Relaxed structures from a DFT study of these cases:
- Ti in place of one Ni atom in the top plane of the ferromagnetic Ni(100) surface
- Ti in place of one Ni atom 1.7 Å below the ferromagnetic Ni(100) surface
- Ti in place of one Ni atom 3.4 Å below the ferromagnetic Ni(100) surface
- Ti in place of one Ni atom 5.2 Å below the ferromagnetic Ni(100) surface

They can include metastable forms, forms that only their symmetry keeps from distorting, and reference structures, such as a clean host or a free molecule. Many lattices were held, and may come from another functional. Learned potentials proposed many of the starting structures, and made any amorphous part.

A slab (62 Ni and 1 Ti atoms, net moment 34.9 μB), relaxed in rev-vdW-DF2 with the first 18 atoms held:
63
Lattice="7.4071 0 0 0 7.4071 0 0 0 24" pbc="T T F"
Ni 0 0 5.5
Ni 2.469 0 5.5
Ni 4.938 0 5.5
Ni 0 2.469 5.5
Ni 2.469 2.469 5.5
Ni 4.938 2.469 5.5
Ni 0 4.938 5.5
Ni 2.469 4.938 5.5
Ni 4.938 4.938 5.5
Ni 1.234 1.234 7.246
Ni 3.704 1.234 7.246
Ni 6.173 1.234 7.246
Ni 1.234 3.704 7.246
Ni 3.704 3.704 7.246
Ni 6.173 3.704 7.246
Ni 1.234 6.173 7.246
Ni 3.704 6.173 7.246
Ni 6.173 6.173 7.246
Ni 2.469 0 8.999
Ni 4.938 0 9.001
Ni 7.406 0 8.999
Ni 2.47 2.468 8.999
Ni 4.938 2.468 8.999
Ni 7.406 2.468 8.998
Ni 2.47 4.939 8.999
Ni 4.938 4.939 8.999
Ni 7.406 4.939 8.998
Ni 1.234 1.232 10.748
Ni 1.234 3.704 10.736
Ni 3.706 3.704 10.748
Ni 6.17 3.704 10.748
Ni 1.234 6.175 10.748
Ni 3.704 1.234 10.752
Ni 6.172 1.234 10.752
Ni 3.704 6.173 10.752
Ni 6.172 6.173 10.752
Ni 0 0 12.502
Ni 2.468 0 12.502
Ni 4.938 0 12.507
Ni 0.006 2.475 12.485
Ni 2.462 2.475 12.485
Ni 4.938 2.469 12.502
Ni 0.006 4.932 12.485
Ni 2.462 4.932 12.485
Ni 4.938 4.938 12.502
Ni 1.234 1.244 14.247
Ni 3.694 3.704 14.247
Ni 6.181 3.704 14.247
Ni 1.234 6.164 14.247
Ni 3.707 1.231 14.26
Ni 6.168 1.231 14.26
Ni 1.234 3.704 14.268
Ni 3.707 6.176 14.26
Ni 6.168 6.176 14.26
Ni 2.47 0 15.952
Ni 7.405 0 15.952
Ni 2.482 2.456 15.959
Ni 4.938 2.468 15.952
Ni 7.394 2.456 15.959
Ni 4.938 4.939 15.952
Ni 2.482 4.951 15.959
Ni 7.394 4.951 15.959
Ti 4.937 0 16.1

A slab (62 Ni and 1 Ti atoms, net moment 35.2 μB), relaxed in rev-vdW-DF2 with the first 18 atoms held:
63
Lattice="7.4071 0 0 0 7.4071 0 0 0 24" pbc="T T F"
Ni 0 0 5.5
Ni 2.469 0 5.5
Ni 4.938 0 5.5
Ni 0 2.469 5.5
Ni 2.469 2.469 5.5
Ni 4.938 2.469 5.5
Ni 0 4.938 5.5
Ni 2.469 4.938 5.5
Ni 4.938 4.938 5.5
Ni 1.234 1.234 7.246
Ni 3.704 1.234 7.246
Ni 6.173 1.234 7.246
Ni 1.234 3.704 7.246
Ni 3.704 3.704 7.246
Ni 6.173 3.704 7.246
Ni 1.234 6.173 7.246
Ni 3.704 6.173 7.246
Ni 6.173 6.173 7.246
Ni 0 0 9.005
Ni 4.938 0 9.005
Ni 2.469 2.469 8.992
Ni 4.94 2.469 9
Ni 7.405 2.469 9
Ni 0 4.938 9.005
Ni 2.469 4.94 9
Ni 4.938 4.938 9.005
Ni 2.469 7.405 9
Ni 1.244 1.244 10.748
Ni 3.695 1.244 10.748
Ni 1.244 3.695 10.748
Ni 3.694 3.695 10.748
Ni 6.173 1.237 10.758
Ni 6.173 3.702 10.758
Ni 1.237 6.173 10.758
Ni 3.702 6.173 10.758
Ni 6.173 6.173 10.765
Ni 0.008 0.008 12.502
Ni 2.469 0.001 12.513
Ni 4.931 0.008 12.502
Ni 0.001 2.469 12.513
Ni 2.469 2.469 12.527
Ni 4.938 2.469 12.512
Ni 0.008 4.932 12.502
Ni 2.469 4.938 12.512
Ni 4.931 4.932 12.502
Ni 1.224 1.224 14.285
Ni 3.715 1.224 14.285
Ni 6.173 1.242 14.281
Ni 1.224 3.716 14.285
Ni 3.716 3.716 14.285
Ni 6.173 3.697 14.282
Ni 1.242 6.173 14.282
Ni 3.697 6.174 14.282
Ti 6.173 6.172 14.339
Ni 0.017 0.017 16.033
Ni 4.923 0.017 16.033
Ni 2.469 2.47 15.956
Ni 4.942 2.47 15.974
Ni 7.404 2.469 15.974
Ni 0.017 4.922 16.033
Ni 2.47 4.942 15.974
Ni 4.923 4.923 16.033
Ni 2.469 7.405 15.974

A slab (62 Ni and 1 Ti atoms, net moment 35.1 μB), relaxed in rev-vdW-DF2 with the first 18 atoms held:
63
Lattice="7.4071 0 0 0 7.4071 0 0 0 24" pbc="T T F"
Ni 0 0 5.5
Ni 2.469 0 5.5
Ni 4.938 0 5.5
Ni 0 2.469 5.5
Ni 2.469 2.469 5.5
Ni 4.938 2.469 5.5
Ni 0 4.938 5.5
Ni 2.469 4.938 5.5
Ni 4.938 4.938 5.5
Ni 1.234 1.234 7.246
Ni 3.704 1.234 7.246
Ni 6.173 1.234 7.246
Ni 1.234 3.704 7.246
Ni 3.704 3.704 7.246
Ni 6.173 3.704 7.246
Ni 1.234 6.173 7.246
Ni 3.704 6.173 7.246
Ni 6.173 6.173 7.246
Ni 0 0 9.011
Ni 2.472 0 9.001
Ni 4.935 0 9.001
Ni 0 2.472 9.001
Ni 2.478 2.478 8.989
Ni 4.929 2.478 8.989
Ni 0 4.935 9.001
Ni 2.478 4.929 8.989
Ni 4.929 4.929 8.989
Ni 1.247 1.247 10.74
Ni 6.16 1.247 10.74
Ni 1.247 6.16 10.74
Ni 6.16 6.16 10.74
Ni 3.703 1.237 10.755
Ni 1.237 3.704 10.755
Ni 3.704 3.704 10.762
Ni 6.171 3.704 10.755
Ni 3.704 6.171 10.755
Ti 0 0 12.509
Ni 2.473 0 12.519
Ni 4.934 0 12.519
Ni 0 2.473 12.519
Ni 2.465 2.465 12.519
Ni 4.942 2.465 12.519
Ni 0 4.934 12.519
Ni 2.465 4.943 12.519
Ni 4.942 4.943 12.519
Ni 1.247 1.247 14.305
Ni 3.703 1.237 14.292
Ni 6.16 1.247 14.305
Ni 1.237 3.704 14.292
Ni 3.704 3.704 14.284
Ni 6.17 3.704 14.292
Ni 1.247 6.16 14.305
Ni 3.704 6.17 14.292
Ni 6.16 6.16 14.305
Ni 0 0 15.966
Ni 2.474 0 15.988
Ni 4.933 0 15.988
Ni 0 2.474 15.988
Ni 2.482 2.482 16.005
Ni 4.925 2.482 16.005
Ni 0 4.933 15.988
Ni 2.482 4.925 16.005
Ni 4.925 4.925 16.005

A slab (62 Ni and 1 Ti atoms, net moment 35.2 μB), relaxed in rev-vdW-DF2 with the first 18 atoms held:
63
Lattice="7.4071 0 0 0 7.4071 0 0 0 24" pbc="T T F"
Ni 0 0 5.5
Ni 2.469 0 5.5
Ni 4.938 0 5.5
Ni 0 2.469 5.5
Ni 2.469 2.469 5.5
Ni 4.938 2.469 5.5
Ni 0 4.938 5.5
Ni 2.469 4.938 5.5
Ni 4.938 4.938 5.5
Ni 1.234 1.234 7.246
Ni 3.704 1.234 7.246
Ni 6.173 1.234 7.246
Ni 1.234 3.704 7.246
Ni 3.704 3.704 7.246
Ni 6.173 3.704 7.246
Ni 1.234 6.173 7.246
Ni 3.704 6.173 7.246
Ni 6.173 6.173 7.246
Ni 2.478 0.009 8.993
Ni 4.938 0 9.01
Ni 7.398 0.009 8.993
Ni 0 2.469 9.01
Ni 2.469 2.469 9.01
Ni 4.938 2.469 9.013
Ni 2.478 4.929 8.993
Ni 4.938 4.938 9.01
Ni 7.398 4.929 8.993
Ni 1.235 1.239 10.773
Ni 3.698 1.23 10.77
Ni 6.178 1.229 10.77
Ni 1.235 3.7 10.773
Ni 3.698 3.709 10.77
Ni 6.177 3.709 10.77
Ti 1.234 6.172 10.78
Ni 3.707 6.173 10.773
Ni 6.168 6.172 10.773
Ni 4.938 0.004 12.535
Ni 2.473 2.469 12.535
Ni 4.938 2.469 12.528
Ni 7.403 2.469 12.535
Ni 4.938 4.934 12.535
Ni 2.484 0.015 12.553
Ni 7.392 0.015 12.553
Ni 2.484 4.923 12.553
Ni 7.392 4.923 12.553
Ni 1.234 1.24 14.296
Ni 3.714 1.246 14.317
Ni 6.161 1.246 14.317
Ni 1.234 3.699 14.297
Ni 3.714 3.693 14.318
Ni 6.161 3.693 14.317
Ni 1.235 6.172 14.282
Ni 3.708 6.173 14.297
Ni 6.167 6.173 14.296
Ni 0.004 2.469 15.998
Ni 2.464 2.469 15.998
Ni 4.938 2.469 16.017
Ni 0.002 4.94 15.981
Ni 2.467 4.94 15.982
Ni 4.938 4.943 15.998
Ni 0.002 7.405 15.981
Ni 2.467 7.405 15.981
Ni 4.938 7.403 15.998
